Relaxed structures: Ti4InAs3

Biaxial strain was applied to Ti4InAs3 in the (11-20) plane. Positive strain is tensile. Indices refer to the conventional cell of the ordered crystal (P63/mmc). The atoms and the rest of the lattice relaxed, so that the only stress is the imposed one.

Ti4InAs3 (P63/mmc), +1% biaxial strain in the (11-20) plane, relaxed in r2SCAN (VASP):
{"group": "Cmcm", "cell": {"a": 3.564, "b": 6.29, "c": 26.492}, "sites": [["As", "4a", 0, 0, 0], ["As", "8f", 0, 0.3365, 0.6166], ["In", "4c", 0, 0.3265, 0.25], ["Ti", "8f", 0, 0.0051, 0.6689], ["Ti", "8f", 0, 0.3321, 0.0599]]}

Ti4InAs3 (P63/mmc), +1% biaxial strain in the (11-20) plane, relaxed in PBEsol (VASP):
{"group": "Cmcm", "cell": {"a": 3.517, "b": 6.211, "c": 26.375}, "sites": [["As", "4a", 0, 0, 0], ["As", "8f", 0, 0.3373, 0.6164], ["In", "4c", 0, 0.325, 0.25], ["Ti", "8f", 0, 0.0062, 0.6689], ["Ti", "8f", 0, 0.3317, 0.0601]]}

Ti4InAs3 (P63/mmc), +2% biaxial strain in the (11-20) plane, relaxed in r2SCAN (VASP):
{"group": "Cmcm", "cell": {"a": 3.534, "b": 6.352, "c": 26.755}, "sites": [["As", "4a", 0, 0, 0], ["As", "8f", 0, 0.3394, 0.6164], ["In", "4c", 0, 0.3206, 0.25], ["Ti", "8f", 0, 0.0098, 0.6685], ["Ti", "8f", 0, 0.331, 0.0598]]}

Ti4InAs3 (P63/mmc), +2% biaxial strain in the (11-20) plane, relaxed in PBEsol (VASP):
{"group": "Cmcm", "cell": {"a": 3.486, "b": 6.273, "c": 26.636}, "sites": [["As", "4a", 0, 0, 0], ["As", "8f", 0, 0.3409, 0.6162], ["In", "4c", 0, 0.3179, 0.25], ["Ti", "8f", 0, 0.0119, 0.6685], ["Ti", "8f", 0, 0.3302, 0.0601]]}

Ti4InAs3 (P63/mmc), +3% biaxial strain in the (11-20) plane, relaxed in r2SCAN (VASP):
{"group": "Cmcm", "cell": {"a": 3.505, "b": 6.414, "c": 27.017}, "sites": [["As", "4a", 0, 0, 0], ["As", "8f", 0, 0.3419, 0.6161], ["In", "4c", 0, 0.316, 0.25], ["Ti", "8f", 0, 0.0141, 0.668], ["Ti", "8f", 0, 0.3301, 0.0598]]}

Ti4InAs3 (P63/mmc), +3% biaxial strain in the (11-20) plane, relaxed in PBEsol (VASP):
{"group": "Cmcm", "cell": {"a": 3.455, "b": 6.334, "c": 26.897}, "sites": [["As", "4a", 0, 0, 0], ["As", "8f", 0, 0.3441, 0.6159], ["In", "4c", 0, 0.3117, 0.25], ["Ti", "8f", 0, 0.0172, 0.6681], ["Ti", "8f", 0, 0.329, 0.06]]}

Ti4InAs3 (P63/mmc), +3% biaxial strain in the (11-20) plane, other dimensions held, relaxed in r2SCAN (VASP):
{"group": "Cmcm", "cell": {"a": 3.595, "b": 6.414, "c": 27.017}, "sites": [["As", "4a", 0, 0, 0], ["As", "8f", 0, 0.3377, 0.6159], ["In", "4c", 0, 0.3247, 0.25], ["Ti", "8f", 0, 0.0073, 0.6675], ["Ti", "8f", 0, 0.3318, 0.0596]]}

Ti4InAs3 (P63/mmc), +3% biaxial strain in the (11-20) plane, other dimensions held, relaxed in PBEsol (VASP):
{"group": "Cmcm", "cell": {"a": 3.551, "b": 6.334, "c": 26.897}, "sites": [["As", "4a", 0, 0, 0], ["As", "8f", 0, 0.3388, 0.6156], ["In", "4c", 0, 0.3226, 0.25], ["Ti", "8f", 0, 0.0087, 0.6673], ["Ti", "8f", 0, 0.3312, 0.0598]]}
